Relaxed surfaces of Ti4Sc7N12 (P-1)

Miller indices refer to the conventional cell with roughly a = 6.2 Å, b = 5.4 Å, c = 8.2 Å, alpha = 96.4°, beta = 100.4°, gamma = 106.8°. A slab's termination, or an adsorbate's site, needn't be the most stable one. Unless it was free, the lattice is the bulk crystal's, which may come from another functional.

A (21-2) slab (60 N, 35 Sc and 20 Ti atoms), relaxed in r2SCAN:
115
Lattice="9.3401 0 0 3.063 12.4256 0 0 0 23.9804" pbc="T T F"
N 6.107 9.288 7.429
N 3.132 0.03 7.63
Sc 7.787 1.651 7.596
N 6.004 2.936 7.641
N 9.553 2.93 7.602
Sc 1.499 4.66 7.602
Sc 4.722 4.696 7.611
N 5.991 6.439 7.641
Sc 7.768 7.718 7.575
N 9.341 9.315 7.624
Sc 4.644 10.885 7.635
Sc 10.849 10.883 7.65
N 0.024 0.041 7.668
N 6.198 0.04 7.715
Ti 1.568 1.573 7.749
N 3.125 3.004 7.653
N 3.064 6.292 7.721
N 9.535 6.385 7.721
N 3.063 9.283 7.657
Sc 7.7 10.847 7.672
Ti 4.666 1.58 7.812
Ti 10.959 7.737 7.828
Ti 4.75 7.888 7.812
N 1.517 1.526 9.654
Ti 9.257 6.195 9.725
N 7.922 7.631 9.735
Ti 0.036 0.049 9.815
N 4.698 1.554 9.776
N 7.798 1.566 9.763
Sc 9.342 3.146 9.777
Sc 6.272 3.199 9.777
N 1.583 4.702 9.764
N 4.644 4.723 9.804
Ti 3.149 6.202 9.817
Sc 6.254 6.28 9.764
N 4.546 7.705 9.771
N 10.919 7.737 9.765
Sc 9.249 9.331 9.792
Sc 3.124 9.384 9.842
N 7.898 11.013 9.826
N 10.849 10.976 9.816
N 4.472 11.06 9.793
Sc 6.171 12.385 9.846
Ti 9.317 12.404 9.805
Sc 3.09 3.107 9.873
N 7.829 4.741 9.95
N 9.307 6.205 11.831
N 3.151 6.234 11.934
N 9.349 12.412 11.949
N 12.281 12.356 11.913
Sc 4.683 1.572 12.007
Sc 7.827 1.622 11.973
N 6.224 3.207 12.031
N 9.212 3.316 11.997
Sc 1.561 4.67 12.002
Ti 4.714 4.675 12.008
Ti 7.888 4.768 11.986
N 6.231 6.24 12.002
Sc 7.786 7.81 11.99
Sc 10.858 7.754 12.014
Sc 4.715 7.865 11.967
N 3.082 9.385 12.047
N 9.341 9.38 11.979
Sc 4.671 10.949 11.978
Ti 7.685 10.851 11.994
Ti 10.859 10.945 11.972
N 6.361 12.304 11.984
N 3.292 3.264 12.067
N 6.266 9.415 12.149
N 7.744 10.879 14.03
Sc 0.08 0.088 14.108
Sc 9.402 3.235 14.134
Sc 3.109 6.236 14.138
Sc 3.168 0.048 14.203
N 4.712 1.628 14.217
N 7.812 1.64 14.204
Ti 3.134 3.145 14.165
Ti 6.256 3.215 14.175
N 1.76 4.56 14.187
N 4.724 4.644 14.165
N 7.675 4.607 14.154
Sc 6.324 6.289 14.188
N 4.654 7.883 14.215
N 11.027 7.914 14.209
N 7.651 7.989 14.245
Sc 9.319 9.34 14.216
Ti 3.083 9.418 14.164
N 4.65 10.918 14.217
N 10.929 10.896 14.177
Sc 9.3 12.421 14.203
N 1.653 1.668 14.326
Ti 6.316 9.424 14.255
Ti 1.602 1.621 16.232
Ti 7.844 1.615 16.168
Ti 10.823 7.731 16.168
Ti 4.614 7.883 16.152
N 9.385 0.19 16.328
N 6.506 0.258 16.339
N 3.145 3.154 16.313
N 6.312 3.154 16.265
Sc 1.588 4.735 16.345
Sc 4.723 4.737 16.331
Sc 7.873 4.773 16.308
N 3.169 6.337 16.323
N 6.038 9.235 16.259
N 9.582 9.181 16.34
N 3.169 9.328 16.259
N 2.957 0.265 16.378
Sc 4.723 1.543 16.385
N 9.378 3.164 16.351
N 6.232 6.304 16.356
Sc 7.805 7.901 16.405
Sc 10.851 10.924 16.37
Sc 4.734 10.959 16.379
N 9.466 6.332 16.551

A (013) slab (60 N, 35 Sc and 20 Ti atoms), relaxed in r2SCAN:
115
Lattice="6.2126 0 0 -3.0058 18.6559 0 0 0 24.0753" pbc="T T F"
N 3.117 18.638 7.46
Sc 1.56 1.587 7.634
Sc 4.704 4.651 7.591
Sc 1.597 7.734 7.616
N -0.16 2.884 7.685
N -0.115 6.438 7.681
N 3.323 6.452 7.653
N 0.036 9.383 7.702
Sc -1.5 10.916 7.697
Sc 1.603 10.914 7.674
N 0.049 12.544 7.668
N 3.156 12.545 7.676
N 0.026 15.422 7.71
N 3.181 15.436 7.692
Sc 1.616 17.13 7.675
Sc -1.545 17.152 7.738
N 0.064 18.61 7.693
N 3.274 2.949 7.783
Ti 4.712 7.752 7.802
N 3.168 9.384 7.76
Ti 1.6 14.001 7.822
Ti 4.776 1.492 7.864
Ti -1.487 14.032 7.862
Ti 3.121 3.108 9.669
N 1.582 14 9.684
Sc 3.073 0.008 9.84
N 4.591 1.65 9.82
N 1.714 1.726 9.81
Sc 0.064 3.11 9.791
N 4.679 4.657 9.78
Sc 0.07 6.181 9.785
Sc 3.129 6.187 9.776
N 1.603 7.84 9.79
N 4.707 7.836 9.791
Ti 0.063 9.334 9.843
Ti 3.144 9.343 9.819
N -1.509 10.826 9.848
N 1.619 10.825 9.828
N -1.477 13.996 9.812
N 1.485 16.943 9.828
Sc 0.078 12.421 9.917
Sc 3.144 12.425 9.937
Ti 0.09 15.59 9.944
Sc 3.147 15.588 9.909
N -1.375 16.99 9.906
N 1.626 4.653 10.056
N 0.014 9.319 11.828
Sc 1.571 1.567 12.001
Sc 4.711 1.554 11.994
N 0.026 3.158 12.039
Ti 1.636 4.667 11.993
N 3.142 6.123 12.025
N 0.057 6.151 12.036
N 3.191 9.302 11.982
N -0.061 12.252 12.038
Sc -1.461 13.982 12.038
N -0.001 15.661 11.969
N 3.351 15.713 12.037
Ti -1.479 17.119 11.983
Sc 1.682 17.121 11.995
N 3.105 0.006 12.094
N 3.154 3.185 12.051
Ti 4.66 4.641 12.083
Sc 4.724 7.742 12.075
Sc 1.585 7.755 12.082
Ti -1.444 10.845 12.092
Sc 1.608 10.843 12.081
N 3.291 12.304 12.106
N -2.936 18.646 12.247
N 4.67 4.656 14.019
Ti 3.2 12.374 14.132
Sc 0.147 15.539 14.138
Sc 3.223 9.3 14.236
N -1.548 10.974 14.169
N 1.805 11.022 14.247
Sc 0.143 12.377 14.166
Sc 3.212 15.544 14.158
N -1.413 17.139 14.227
N 1.672 17.14 14.247
Ti -2.986 18.631 14.233
N 1.589 1.472 14.284
N 4.693 1.469 14.285
Sc 0.014 3.128 14.291
Sc 3.167 3.122 14.299
N 1.617 4.651 14.295
Sc 0.02 6.199 14.284
N 4.582 7.582 14.265
N 1.705 7.659 14.255
N -1.446 13.969 14.263
Ti 0.146 18.622 14.257
Ti 3.175 6.201 14.406
N 1.708 13.964 14.392
Ti 1.52 7.816 16.211
Ti -1.435 13.932 16.214
Ti 1.584 1.556 16.273
N 3.022 6.36 16.292
Sc -1.378 10.813 16.337
Ti 1.69 13.963 16.253
N 0.122 18.58 16.316
N 0.198 2.871 16.394
N 2.973 2.857 16.423
N 0.243 6.425 16.39
Sc 4.735 7.722 16.441
N 3.226 9.355 16.382
Sc 1.674 10.834 16.4
N 0.109 12.528 16.383
N 3.264 12.542 16.366
N 0.134 15.42 16.399
N 3.241 15.42 16.407
Sc -1.423 17.049 16.379
Sc 1.687 17.05 16.402
N -2.959 18.582 16.374
Sc 4.699 1.575 16.46
Sc 1.591 4.658 16.484
N 0.173 9.327 16.615

A (2-21) slab (60 N, 35 Sc and 20 Ti atoms), relaxed in r2SCAN:
115
Lattice="6.949 0 0 -1.2646 16.6108 0 0 0 24.1811" pbc="T T F"
N 3.553 10.386 7.365
N 5.113 0.647 7.736
N 0.493 2.031 7.729
N 3.636 3.668 7.698
Sc 1.455 4.038 7.667
N 6.253 4.835 7.688
Sc 0.039 6.87 7.731
N 4.928 7.575 7.723
Sc 2.882 8.324 7.706
Sc 5.572 9.714 7.696
Sc 1.511 11.073 7.684
Sc 4.248 12.427 7.709
N 2.096 13.175 7.738
Sc 2.854 15.311 7.715
Ti 5.532 2.644 7.796
N 2.195 6.176 7.77
N 0.781 8.985 7.798
N -0.627 11.803 7.758
N 5.01 14.544 7.827
N 0.665 15.693 7.774
Ti 0.055 0.069 7.878
Ti 4.211 5.471 7.867
Ti 0.074 13.871 7.918
N 5.555 2.733 9.673
N 1.423 4.139 9.847
N 4.181 5.521 9.842
Ti 0.838 9.06 9.811
N 5.8 9.693 9.85
N 1.316 11.025 9.848
Sc 4.854 0.702 9.941
Sc 0.726 2.075 9.913
Sc 3.494 3.385 9.883
Sc 6.301 4.784 9.91
Ti 2.105 6.247 9.878
N 0.112 6.916 9.9
Sc 4.93 7.681 9.893
N 2.737 8.143 9.865
Ti -0.658 11.652 9.879
N 4.341 12.602 9.859
Sc 2.205 13.062 9.899
N 0.056 13.819 9.857
Ti 4.904 14.482 9.898
N 2.942 15.198 9.904
Sc 0.852 15.929 9.926
N -1.251 16.595 9.865
N 2.808 1.357 10.139
N -0.619 11.744 11.856
N 2.095 6.199 12.006
Ti 0.069 6.891 12.035
Sc -0.003 0.03 12.119
N 4.77 0.493 12.129
Ti 2.824 1.42 12.078
N 0.875 2.062 12.107
N 3.34 3.431 12.074
Ti 1.391 4.074 12.104
N 6.395 5.001 12.052
Sc 4.218 5.464 12.062
N 4.97 7.586 12.114
Sc 2.866 8.321 12.057
N 0.773 8.957 12.051
Sc 5.631 9.715 12.093
Sc 1.475 11.052 12.091
Sc 4.269 12.39 12.088
N 2.178 13.148 12.13
Sc 0.084 13.784 12.124
N 4.929 14.519 12.067
Ti 2.881 15.213 12.146
N 0.855 15.906 12.175
N 3.57 10.361 12.325
N 1.407 4.137 14.042
Sc 6.31 4.792 14.241
Sc 4.863 0.71 14.271
N 2.792 1.355 14.334
Sc 0.721 2.109 14.299
Sc 3.489 3.419 14.268
N 4.202 5.509 14.316
Sc 2.099 6.176 14.255
N 0.009 6.906 14.277
Ti 4.995 7.622 14.283
N 2.895 8.286 14.324
Sc 0.745 9.043 14.283
N 5.558 9.503 14.322
Ti 3.608 10.453 14.302
N 1.635 11.08 14.333
N 4.1 12.412 14.331
N 0.213 13.962 14.316
Sc 4.969 14.423 14.288
N 2.839 15.189 14.281
Ti 0.846 15.858 14.303
N -1.231 16.584 14.339
Ti 2.113 13.045 14.37
N 5.609 2.761 14.508
Ti 0.004 0.023 16.314
Ti 4.16 5.425 16.303
Ti 2.877 8.234 16.263
Ti 5.632 2.85 16.385
N 6.051 4.846 16.445
N 2.286 6.411 16.407
N 4.89 7.561 16.354
N 0.855 8.929 16.443
N 3.577 10.302 16.424
N 2.17 13.12 16.383
N 0.755 15.929 16.411
N 4.911 0.659 16.493
Sc 2.76 1.456 16.514
N 0.579 1.826 16.484
N 3.722 3.463 16.452
Sc 0.097 6.794 16.466
Sc 5.652 9.678 16.472
Sc 1.44 11.031 16.497
Sc 4.328 12.391 16.485
Sc 0.068 13.781 16.475
N 4.972 14.529 16.458
Sc 2.911 15.235 16.45
N -0.603 11.719 16.816

A (1-10) slab (36 N, 21 Sc and 12 Ti atoms), relaxed in r2SCAN:
69
Lattice="6.949 0 0 -2.0278 7.9309 0 0 0 28.386" pbc="T T F"
N 4.582 1.017 7.411
Ti 2.868 1.679 7.742
N 0.872 2.301 7.877
Sc 5.68 2.662 7.973
N 3.444 3.403 8.307
Ti 1.362 3.993 8.675
N -0.593 4.638 8.722
Sc 4.215 5.278 8.902
N 2.114 5.9 9.061
Sc 4.842 0.039 9.267
Sc 0.054 6.591 9.316
N 2.772 0.784 9.435
N 4.949 7.223 9.519
Sc 0.711 1.311 9.88
N 5.588 2.062 10.118
Sc 3.526 2.639 10.42
N 1.37 3.386 10.534
Ti -0.708 4.034 10.833
N 4.264 4.692 10.975
Sc 2.146 5.469 11.2
N -0.054 5.883 11.295
Ti 4.952 6.786 11.504
N 3.022 7.378 11.696
N 0.54 0.735 12.031
Ti 5.532 1.29 12.23
N 3.591 2.249 12.489
Sc 1.415 2.694 12.631
N -0.693 3.438 12.783
Ti 4.203 4.074 13.057
N 2.175 4.73 13.277
Sc 0.071 5.451 13.445
N 4.925 6.068 13.602
Sc 2.843 6.781 13.862
N 5.569 0.873 14.146
Sc 0.712 0.143 14.193
N 0.776 7.343 14.24
Sc 3.502 1.435 14.524
N 1.421 2.148 14.784
Sc -0.674 2.765 14.941
N 4.17 3.486 15.109
Ti 2.142 4.142 15.329
N 0.089 4.778 15.603
Sc 4.93 5.522 15.755
N 2.754 5.967 15.897
Ti 0.813 6.926 16.156
N -1.143 7.481 16.355
N 3.324 0.837 16.69
Ti 1.394 1.43 16.882
N -0.55 2.333 17.091
Sc 4.199 2.747 17.186
N 2.082 3.524 17.411
Ti 0.104 4.182 17.553
N 4.976 4.829 17.852
Sc 2.819 5.577 17.966
N 0.757 6.153 18.268
Sc -1.315 6.905 18.505
N 1.396 0.993 18.867
N 3.573 7.432 18.951
Sc 3.531 0.246 19.119
Sc 6.291 1.625 19.07
N 4.231 2.316 19.325
Sc 2.13 2.938 19.484
N -0.011 3.578 19.664
Ti 4.983 4.222 19.711
N 2.902 4.813 20.079
Sc 0.666 5.554 20.413
N -1.476 5.914 20.509
Ti 3.477 6.537 20.644
N 1.764 7.199 20.975
